Relaxed structures: Fm-3m Ni(100) on Fm-3m LiBr(100)

5 cells of Ni(100) on 2 of LiBr(100), with [031] along [001]; the film is strained by −0.8% and −0.8% in the plane and +0.9% along its normal. The learned potential PET-MAD placed the film on the substrate, for up to three pairs of terminations. DFT then relaxed up to 6 Å on each side of the interface, with the rest of the substrate held and the rest of the film rigid, and the same atoms of each slab alone.

The interface (Br14Li14Ni35), relaxed in r2SCAN+rVV10:
63
Lattice="3.8478 3.8478 0 -3.8478 3.8478 0 0 0 43.2" pbc="T T F"
Br -1.922 5.768 7.003
Br 1.925 5.768 7.003
Li 0.002 0.001 7.237
Li 0.002 3.849 7.237
Li -1.912 1.931 9.716
Li -1.912 5.779 9.716
Br 0.002 3.845 9.8
Br 0.002 7.692 9.8
Li 0 0 12.483
Br -1.924 1.924 12.483
Br 1.924 1.924 12.483
Li 0 3.848 12.483
Br 0 0 15.204
Li -1.924 1.924 15.204
Li 1.924 1.924 15.204
Br 0 3.848 15.204
Li 0 0 17.924
Br -1.924 1.924 17.924
Br 1.924 1.924 17.924
Li 0 3.848 17.924
Li -1.917 1.916 20.582
Br 0.007 3.841 20.639
Li -1.921 5.763 20.583
Br 0.006 7.688 20.602
Br -1.907 1.91 23.303
Li -3.824 3.829 23.275
Br -1.909 5.758 23.304
Li 0.017 3.835 23.474
Ni 0.753 2.286 25.724
Ni -1.536 3.098 25.724
Ni 1.565 4.575 25.724
Ni -0.724 5.387 25.724
Ni -3.834 3.836 25.882
Ni 0.014 3.836 27.428
Ni -0.747 1.546 27.467
Ni 2.305 3.075 27.467
Ni -2.277 4.597 27.467
Ni 0.775 6.127 27.467
Ni 0.79 2.303 29.216
Ni -1.52 3.061 29.216
Ni -3.834 3.836 29.22
Ni 1.548 4.612 29.216
Ni -0.761 5.37 29.216
Ni -0.755 1.528 30.964
Ni 2.323 3.067 30.964
Ni 0.014 3.836 30.964
Ni -2.295 4.606 30.964
Ni 0.784 6.145 30.964
Ni 0.784 2.297 32.714
Ni -1.525 3.067 32.714
Ni -3.834 3.836 32.714
Ni 1.553 4.606 32.714
Ni -0.755 5.375 32.714
Ni -0.755 1.528 34.463
Ni 2.323 3.067 34.463
Ni 0.014 3.836 34.463
Ni -2.295 4.606 34.463
Ni 0.784 6.145 34.463
Ni 0.784 2.297 36.213
Ni -1.525 3.067 36.213
Ni -3.834 3.836 36.213
Ni 1.553 4.606 36.213
Ni -0.755 5.375 36.213

The strained slab of Fm-3m Ni(100) alone (Ni35), relaxed in r2SCAN+rVV10:
35
Lattice="3.8478 3.8478 0 -3.8478 3.8478 0 0 0 24" pbc="T T F"
Ni 0.783 2.296 6.794
Ni -1.526 3.066 6.794
Ni -3.834 3.836 6.794
Ni 1.553 4.605 6.794
Ni -0.756 5.375 6.794
Ni -0.756 1.527 8.485
Ni 2.322 3.066 8.485
Ni 0.014 3.836 8.485
Ni -2.295 4.605 8.485
Ni 0.783 6.144 8.485
Ni 0.783 2.296 10.249
Ni -1.525 3.066 10.249
Ni -3.834 3.836 10.249
Ni 1.553 4.605 10.249
Ni -0.756 5.375 10.249
Ni -0.756 1.527 12
Ni 2.322 3.066 12
Ni 0.014 3.836 12
Ni -2.295 4.605 12
Ni 0.783 6.144 12
Ni 0.783 2.296 13.75
Ni -1.526 3.066 13.75
Ni -3.834 3.836 13.75
Ni 1.553 4.605 13.75
Ni -0.756 5.375 13.75
Ni -0.756 1.527 15.499
Ni 2.322 3.066 15.499
Ni 0.014 3.836 15.499
Ni -2.295 4.605 15.499
Ni 0.783 6.144 15.499
Ni 0.783 2.296 17.249
Ni -1.526 3.066 17.249
Ni -3.834 3.836 17.249
Ni 1.553 4.605 17.249
Ni -0.756 5.375 17.249
